Relaxed structures: Fm-3m Ir(111) on R-3m Ca2PI(0001)

14 cells of Ir(111) on 6 of Ca2PI(0001), with [2-31] along [1-100]; the film is strained by +3.6% and +3.6% in the plane and −1.6% along its normal. The learned potential PET-MAD placed the film on the substrate, for up to three pairs of terminations. DFT then relaxed up to 6 Å on each side of the interface, with the rest of the substrate held and the rest of the film rigid, and the same atoms of each slab alone.

The interface (Ca36I18Ir84P18), relaxed in r2SCAN+rVV10:
156
Lattice="-6.4335 -3.7144 0 6.4335 -11.1432 0 0 0 48" pbc="T T F"
I 4.163 -9.979 6.965
I 2.019 -6.265 6.965
I -0.126 -2.55 6.965
Ca 4.15 -7.512 9.012
Ca 2.006 -3.798 9.012
Ca -0.139 -0.083 9.012
Ca 2.249 -11.088 9.19
Ca 0.105 -7.373 9.19
Ca -2.04 -3.659 9.19
P 0.001 -12.382 10.397
P -2.144 -8.668 10.397
P -4.289 -4.954 10.397
P 2.139 -8.674 10.633
P -0.006 -4.959 10.633
P -2.151 -1.245 10.633
Ca -0.055 -9.94 11.873
Ca -2.2 -6.225 11.873
Ca -4.344 -2.511 11.873
Ca 4.337 -9.881 11.953
Ca 2.193 -6.166 11.953
Ca 0.048 -2.452 11.953
I 2.144 -11.143 14.186
I 0 -7.429 14.186
I 4.289 -7.429 14.186
I -2.145 -3.714 14.186
I 2.144 -3.714 14.186
I 0 0 14.186
Ca 0 -12.381 16.47
Ca -2.144 -8.667 16.47
Ca 2.144 -8.667 16.47
Ca -4.289 -4.952 16.47
Ca 0 -4.952 16.47
Ca -2.145 -1.238 16.47
P 0 -9.905 17.877
P 4.289 -9.905 17.877
P -2.144 -6.191 17.877
P 2.144 -6.191 17.877
P -4.289 -2.476 17.877
P 0 -2.476 17.877
Ca 2.144 -11.143 19.284
Ca 0 -7.429 19.284
Ca 4.289 -7.429 19.284
Ca -2.145 -3.714 19.284
Ca 2.144 -3.714 19.284
Ca 0 0 19.284
I 0 -12.381 21.567
I -2.144 -8.667 21.567
I 2.144 -8.667 21.567
I -4.289 -4.952 21.567
I 0 -4.952 21.567
I -2.145 -1.238 21.567
Ca 2.124 -13.617 23.799
Ca -0.038 -9.991 23.782
Ca -2.248 -6.212 23.773
Ca 4.42 -9.881 23.914
Ca 2.22 -6.171 23.871
Ca 0.072 -2.368 23.916
P 2.23 -11.173 25.136
P -0.089 -7.507 25.076
P -2.174 -3.631 25.14
P -2.09 -11.125 25.329
P -4.252 -7.41 25.316
P 0.093 -14.797 25.381
Ca -0.204 -5.064 26.312
Ca 1.984 -8.771 26.428
Ca 0.33 -12.273 26.802
Ca -2.127 -1.244 26.792
Ca -2.102 -8.659 26.901
Ca -4.079 -4.732 26.863
I 4.318 -9.541 28.102
I 1.683 -6.362 28.124
I 0.315 -2.782 28.087
Ir 2.752 -13.029 30.226
Ir -0.857 -9.81 30.241
Ir -1.822 -7.159 30.239
Ir -2.757 -4.524 30.239
Ir 0.096 -12.458 30.267
Ir 4.615 -10.942 30.275
Ir 1.798 -10.398 30.269
Ir 3.71 -8.216 30.311
Ir 0.911 -7.775 30.254
Ir -4.518 -6.597 30.254
Ir 2.891 -5.549 30.268
Ir -0.079 -5.072 30.298
Ir -5.442 -3.914 30.271
Ir -0.982 -2.385 30.291
Ir -0.29 -14.068 32.389
Ir 1.548 -11.952 32.404
Ir -1.193 -11.413 32.387
Ir 3.379 -9.831 32.395
Ir 0.644 -9.27 32.391
Ir -2.109 -8.765 32.375
Ir 2.47 -7.159 32.38
Ir -0.29 -6.631 32.392
Ir -3.068 -6.11 32.37
Ir 1.553 -4.507 32.369
Ir -1.208 -3.983 32.394
Ir -3.956 -3.456 32.398
Ir 0.631 -1.849 32.377
Ir -2.155 -1.32 32.379
Ir -3.333 -7.706 34.548
Ir 1.258 -13.541 34.561
Ir 3.066 -11.416 34.565
Ir 0.322 -10.898 34.568
Ir -2.423 -10.352 34.553
Ir 4.936 -9.294 34.557
Ir 2.169 -8.761 34.551
Ir -0.569 -8.221 34.559
Ir 1.24 -6.098 34.557
Ir -1.503 -5.585 34.563
Ir -4.261 -5.051 34.55
Ir 0.33 -3.46 34.551
Ir -2.43 -2.946 34.558
Ir -0.596 -0.809 34.553
Ir 2.771 -12.997 36.742
Ir 0.013 -12.467 36.742
Ir 4.609 -10.875 36.742
Ir 1.852 -10.344 36.742
Ir -0.906 -9.813 36.742
Ir 3.69 -8.222 36.742
Ir 0.932 -7.691 36.742
Ir -1.825 -7.16 36.742
Ir -4.582 -6.63 36.742
Ir 2.771 -5.569 36.742
Ir 0.013 -5.038 36.742
Ir -2.744 -4.507 36.742
Ir -5.501 -3.977 36.742
Ir -0.906 -2.385 36.742
Ir -0.293 -14.06 38.914
Ir 1.545 -11.938 38.914
Ir -1.212 -11.407 38.914
Ir 3.383 -9.815 38.914
Ir 0.626 -9.284 38.914
Ir -2.131 -8.754 38.914
Ir 2.464 -7.162 38.914
Ir -0.293 -6.631 38.914
Ir -3.05 -6.101 38.914
Ir 1.545 -4.509 38.914
Ir -1.212 -3.978 38.914
Ir -3.969 -3.448 38.914
Ir 0.626 -1.856 38.914
Ir -2.131 -1.325 38.914
Ir 1.238 -13.53 41.022
Ir 3.076 -11.407 41.022
Ir 0.319 -10.877 41.022
Ir -2.438 -10.346 41.022
Ir 4.915 -9.285 41.022
Ir 2.157 -8.754 41.022
Ir -0.6 -8.224 41.022
Ir -3.357 -7.693 41.022
Ir 1.238 -6.101 41.022
Ir -1.519 -5.571 41.022
Ir -4.276 -5.04 41.022
Ir 0.319 -3.448 41.022
Ir -2.438 -2.917 41.022
Ir -0.6 -0.795 41.022

The strained slab of Fm-3m Ir(111) alone (Ir84), relaxed in r2SCAN+rVV10:
84
Lattice="-6.4335 -3.7144 0 6.4335 -11.1432 0 0 0 24" pbc="T T F"
Ir 2.794 -13.013 6.642
Ir 0.037 -12.483 6.642
Ir 4.632 -10.89 6.642
Ir 1.875 -10.361 6.642
Ir -0.883 -9.829 6.642
Ir 3.713 -8.238 6.642
Ir 0.956 -7.707 6.642
Ir -1.801 -7.177 6.642
Ir -4.559 -6.646 6.642
Ir 2.794 -5.585 6.642
Ir 0.036 -5.053 6.642
Ir -2.72 -4.523 6.642
Ir -5.478 -3.993 6.642
Ir -0.882 -2.401 6.642
Ir -0.276 -14.074 8.751
Ir 1.562 -11.951 8.751
Ir -1.195 -11.42 8.751
Ir 3.401 -9.829 8.751
Ir 0.643 -9.298 8.751
Ir -2.114 -8.767 8.751
Ir 2.481 -7.176 8.751
Ir -0.276 -6.645 8.751
Ir -3.033 -6.114 8.751
Ir 1.562 -4.522 8.751
Ir -1.195 -3.992 8.751
Ir -3.952 -3.461 8.751
Ir 0.643 -1.869 8.751
Ir -2.114 -1.339 8.751
Ir 1.266 -13.551 10.914
Ir 3.104 -11.429 10.914
Ir 0.347 -10.898 10.914
Ir -2.41 -10.367 10.914
Ir 4.942 -9.306 10.914
Ir 2.185 -8.775 10.914
Ir -0.572 -8.245 10.914
Ir -3.329 -7.714 10.914
Ir 1.266 -6.122 10.914
Ir -1.491 -5.592 10.914
Ir -4.248 -5.061 10.914
Ir 0.347 -3.469 10.914
Ir -2.41 -2.938 10.914
Ir -0.572 -0.816 10.914
Ir 2.781 -13.004 13.104
Ir 0.024 -12.473 13.104
Ir 4.619 -10.881 13.104
Ir 1.862 -10.351 13.104
Ir -0.895 -9.82 13.104
Ir 3.7 -8.228 13.104
Ir 0.943 -7.697 13.104
Ir -1.814 -7.167 13.104
Ir -4.571 -6.636 13.104
Ir 2.781 -5.575 13.104
Ir 0.024 -5.044 13.104
Ir -2.733 -4.514 13.104
Ir -5.49 -3.983 13.104
Ir -0.895 -2.391 13.104
Ir -0.282 -14.067 15.276
Ir 1.556 -11.944 15.276
Ir -1.202 -11.414 15.276
Ir 3.394 -9.822 15.276
Ir 0.637 -9.291 15.276
Ir -2.121 -8.76 15.276
Ir 2.475 -7.168 15.276
Ir -0.282 -6.638 15.276
Ir -3.04 -6.107 15.276
Ir 1.556 -4.515 15.276
Ir -1.201 -3.985 15.276
Ir -3.959 -3.454 15.276
Ir 0.637 -1.862 15.276
Ir -2.121 -1.331 15.276
Ir 1.249 -13.536 17.384
Ir 3.087 -11.414 17.384
Ir 0.33 -10.883 17.384
Ir -2.427 -10.353 17.384
Ir 4.925 -9.291 17.384
Ir 2.168 -8.761 17.384
Ir -0.589 -8.23 17.384
Ir -3.346 -7.699 17.384
Ir 1.249 -6.108 17.384
Ir -1.508 -5.577 17.384
Ir -4.266 -5.046 17.384
Ir 0.33 -3.454 17.384
Ir -2.427 -2.924 17.384
Ir -0.589 -0.801 17.384
